Relaxed crystal structures

Ba2MgWO6 (Fm-3m), relaxed in r2SCAN:
{"group": "Fm-3m", "cell": {"a": 8.113}, "sites": [["Ba", "8c", 0.25, 0.25, 0.25], ["Mg", "4a", 0, 0, 0], ["W", "4b", 0.5, 0.5, 0.5], ["O", "24e", 0.262, 0, 0]]}

Sr2ZnWO6 (I4/m), relaxed in r2SCAN:
{"group": "I4/m", "cell": {"a": 5.575, "c": 8.032}, "sites": [["Sr", "4d", 0, 0.5, 0.25], ["Zn", "2a", 0, 0, 0], ["W", "2b", 0, 0, 0.5], ["O", "4e", 0, 0, 0.2608], ["O", "8h", 0.3024, 0.2187, 0]]}

Sr2ZnTeO6 (Fm-3m), relaxed in r2SCAN:
{"group": "Fm-3m", "cell": {"a": 7.95}, "sites": [["Sr", "8c", 0.25, 0.25, 0.25], ["Zn", "4a", 0, 0, 0], ["Te", "4b", 0.5, 0.5, 0.5], ["O", "24e", 0.259, 0, 0]]}

ZnNi2TeO6 (R3), relaxed in r2SCAN:
{"group": "R3", "cell": {"a": 5.133, "c": 13.764}, "sites": [["Te", "3a", 0, 0, 0.162], ["Zn", "3a", 0, 0, 0.373], ["Ni", "3a", 0, 0, 0.6493], ["Ni", "3a", 0, 0, 0.8521], ["O", "9b", 0.2959, -0.0048, 0.2492], ["O", "9b", 0.6722, 0.9696, 0.7551]]}

W2MoIr6Zn (Pm), no spin, relaxed in r2SCAN:
{"group": "Pm", "cell": {"a": 4.814, "b": 4.379, "c": 7.299, "beta": 109.11}, "sites": [["Zn", "1a", 0, 0, 0], ["Ir", "1a", 0.6083, 0, 0.2077], ["W", "1a", 0.2083, 0, 0.411], ["Ir", "1a", 0.8175, 0, 0.6055], ["Ir", "1a", 0.4092, 0, 0.8069], ["Mo", "1b", 0.3399, 0.5, 0.0021], ["Ir", "1b", 0.9672, 0.5, 0.2046], ["W", "1b", 0.5585, 0.5, 0.4131], ["Ir", "1b", 0.1523, 0.5, 0.6091], ["Ir", "1b", 0.7523, 0.5, 0.8138]]}

V2WMo6Zn (R-3m), relaxed in PBE:
{"group": "R-3m", "cell": {"a": 4.425, "c": 26.906}, "sites": [["Zn", "3a", 0, 0, 0], ["W", "3b", 0, 0, 0.5], ["Mo", "6c", 0, 0, 0.1], ["Mo", "6c", 0, 0, 0.2015], ["V", "6c", 0, 0, 0.2991], ["Mo", "6c", 0, 0, 0.3964]]}

ZnMnTi2O6 (R3), relaxed in r2SCAN:
{"group": "R3", "cell": {"a": 5.129, "c": 13.772}, "sites": [["Ti", "3a", 0, 0, 0], ["Ti", "3a", 0, 0, 0.5001], ["Zn", "3a", 0, 0, 0.2798], ["Mn", "3a", 0, 0, 0.7794], ["O", "9b", 0.0532, 0.3439, 0.0625], ["O", "9b", 0.6583, 0.9579, 0.5626]]}

Ti3ZnAl6 (Cmmm), no spin, relaxed in r2SCAN:
{"group": "Cmmm", "cell": {"a": 3.93, "b": 19.763, "c": 3.975}, "sites": [["Ti", "2a", 0, 0, 0], ["Zn", "2c", 0.5, 0, 0.5], ["Ti", "4i", 0, 0.1931, 0], ["Al", "4i", 0, 0.403, 0], ["Al", "4j", 0, 0.0972, 0.5], ["Al", "4j", 0, 0.2974, 0.5]]}

ScTi2ZnAl6 (Cmmm), relaxed in r2SCAN:
{"group": "Cmmm", "cell": {"a": 3.966, "b": 20.155, "c": 4.029}, "sites": [["Sc", "2a", 0, 0, 0], ["Zn", "2c", 0.5, 0, 0.5], ["Ti", "4i", 0, 0.195, 0], ["Al", "4i", 0, 0.3988, 0], ["Al", "4j", 0, 0.1009, 0.5], ["Al", "4j", 0, 0.2964, 0.5]]}

Ti2NbZnAl6 (Cmmm), no spin, relaxed in r2SCAN:
{"group": "Cmmm", "cell": {"a": 3.945, "b": 19.802, "c": 3.984}, "sites": [["Nb", "2a", 0, 0, 0], ["Zn", "2c", 0.5, 0, 0.5], ["Ti", "4i", 0, 0.1931, 0], ["Al", "4i", 0, 0.4012, 0], ["Al", "4j", 0, 0.0991, 0.5], ["Al", "4j", 0, 0.2973, 0.5]]}

Sc6ZnAlO2 (Fm-3m), relaxed in PBE:
{"group": "Fm-3m", "cell": {"a": 8.756}, "sites": [["O", "8c", 0.25, 0.25, 0.25], ["Zn", "4a", 0, 0, 0], ["Al", "4b", 0.5, 0.5, 0.5], ["Sc", "24d", 0, 0.25, 0.25]]}

Sc6ZnAlO2 (Fm-3m), relaxed in r2SCAN:
{"group": "Fm-3m", "cell": {"a": 8.715}, "sites": [["O", "8c", 0.25, 0.25, 0.25], ["Zn", "4a", 0, 0, 0], ["Al", "4b", 0.5, 0.5, 0.5], ["Sc", "24d", 0, 0.25, 0.25]]}

Sc6ZnSiO2 (Fm-3m), relaxed in r2SCAN:
{"group": "Fm-3m", "cell": {"a": 8.631}, "sites": [["O", "8c", 0.25, 0.25, 0.25], ["Zn", "4a", 0, 0, 0], ["Si", "4b", 0.5, 0.5, 0.5], ["Sc", "24d", 0, 0.25, 0.25]]}

Sc6ZnGaO2 (Fm-3m), relaxed in r2SCAN:
{"group": "Fm-3m", "cell": {"a": 8.679}, "sites": [["O", "8c", 0.25, 0.25, 0.25], ["Zn", "4a", 0, 0, 0], ["Ga", "4b", 0.5, 0.5, 0.5], ["Sc", "24d", 0, 0.25, 0.25]]}
